Relaxed crystal structures

LiHC2O4·H2O (P1), relaxed in r2SCAN+rVV10:
{"group": "P1", "cell": {"a": 3.308, "b": 4.942, "c": 6.105, "alpha": 78.21, "beta": 84.62, "gamma": 83.71}, "sites": [["Li", "1a", 0, 0, 0], ["H", "1a", 0.4085, 0.3808, 0.0462], ["H", "1a", 0.4679, 0.3411, 0.7996], ["H", "1a", 0.7272, 0.2204, 0.428], ["C", "1a", 0.0755, 0.8671, 0.5059], ["C", "1a", 0.2958, 0.6346, 0.3916], ["O", "1a", 0.0902, 0.8672, 0.7039], ["O", "1a", 0.2544, 0.6524, 0.1888], ["O", "1a", 0.467, 0.237, 0.9549], ["O", "1a", 0.5058, 0.4469, 0.5162], ["O", "1a", 0.8807, 0.056, 0.3601]]}

LiOH (P4/nmm), relaxed in PBE:
{"group": "P4/nmm", "origin": 1, "cell": {"a": 3.568, "c": 4.6}, "sites": [["Li", "2a", 0, 0, 0], ["O", "2c", 0, 0.5, 0.1834], ["H", "2c", 0, 0.5, 0.3938]]}

LiOH·H2O (Cm), relaxed in r2SCAN+rVV10:
{"group": "Cm", "cell": {"a": 6.114, "b": 3.447, "c": 4.553, "beta": 111.93}, "sites": [["Li", "2a", 0, 0, 0], ["O", "2a", 0.6376, 0, 0.9332], ["O", "2a", 0.0773, 0, 0.4573], ["H", "2a", 0.7445, 0, 0.1534], ["H", "4b", 0.1122, 0.2176, 0.6081]]}

LiOH·2H2O (Pm), relaxed in PBE:
{"group": "Pm", "cell": {"a": 5.761, "b": 3.809, "c": 3.495, "beta": 92.81}, "sites": [["Li", "1a", 0, 0, 0], ["O", "1b", 0.8741, 0.5, 0.0594], ["O", "1a", 0.1953, 0, 0.5297], ["O", "1b", 0.52, 0.5, 0.5504], ["H", "1b", 0.9385, 0.5, 0.3219], ["H", "2c", 0.3083, 0.1998, 0.5386], ["H", "1b", 0.6268, 0.5, 0.3315], ["H", "1b", 0.6339, 0.5, 0.7772]]}

LiOH·H2O (Cm), relaxed in r2SCAN+rVV10:
{"group": "Cm", "cell": {"a": 11.423, "b": 3.426, "c": 4.553, "beta": 95.41}, "sites": [["Li", "2a", 0, 0, 0], ["Li", "2a", 0.7541, 0, 0.318], ["O", "2a", 0.5729, 0, 0.1564], ["O", "2a", 0.0473, 0, 0.601], ["O", "2a", 0.3018, 0, 0.509], ["O", "2a", 0.8232, 0, 0.945], ["H", "2a", 0.6242, 0, 0.9989], ["H", "2a", 0.3823, 0, 0.4606], ["H", "4b", 0.067, 0.2155, 0.4719], ["H", "4b", 0.3133, 0.2773, 0.7999]]}

LiOH·H2O (P1), relaxed in r2SCAN+rVV10:
{"group": "P1", "cell": {"a": 5.865, "b": 3.448, "c": 4.581, "alpha": 87.23, "beta": 94.19, "gamma": 74.36}, "sites": [["Li", "1a", 0, 0, 0], ["Li", "1a", 0.4878, 0.295, 0.2487], ["O", "1a", 0.1434, 0.4532, 0.1276], ["O", "1a", 0.1334, 1.0351, 0.6124], ["O", "1a", 0.6007, 0.7285, 0.4558], ["O", "1a", 0.657, 0.1929, 0.8947], ["H", "1a", 0.1866, 0.3625, 0.9368], ["H", "1a", 0.7618, 0.6626, 0.4001], ["H", "1a", 0.1254, 0.209, 0.4274], ["H", "1a", 0.2797, 0.8282, 0.5956], ["H", "1a", 0.6329, -0.0125, 0.7588], ["H", "1a", 0.6425, 0.4225, 0.7427]]}

LiOH·H2O (Cm), relaxed in r2SCAN+rVV10:
{"group": "Cm", "cell": {"a": 17.546, "b": 3.413, "c": 4.547, "beta": 102.11}, "sites": [["Li", "2a", 0, 0, 0], ["Li", "2a", 0.6655, 0, 0.4061], ["Li", "2a", 0.826, 0, 0.2355], ["O", "2a", 0.5482, 0, 0.1767], ["O", "2a", 0.0255, 0, 0.606], ["O", "2a", 0.2006, 0, 0.6119], ["O", "2a", 0.7124, 0, 0.0536], ["O", "2a", 0.3563, 0, 0.4571], ["O", "2a", 0.8843, 0, 0.9127], ["H", "2a", 0.5836, 0, 0.0395], ["H", "2a", 0.2529, 0, 0.5741], ["H", "2a", 0.4091, 0, 0.4258], ["H", "4b", 0.0397, 0.2166, 0.4854], ["H", "4b", 0.2079, 0.2764, 0.9058], ["H", "4b", 0.3734, 0.2797, 0.7644]]}

LiOH·H2O (Pmc21), relaxed in r2SCAN+rVV10:
{"group": "Pmc2_1", "cell": {"a": 3.412, "b": 3.139, "c": 8.277}, "sites": [["Li", "2a", 0, 0.7874, 0], ["O", "2b", 0.5, 0.8385, 0.8757], ["O", "2a", 0, 0.2953, 0.1386], ["H", "2b", 0.5, 0.1471, 0.8736], ["H", "4c", 0.2214, 0.2557, 0.2168]]}
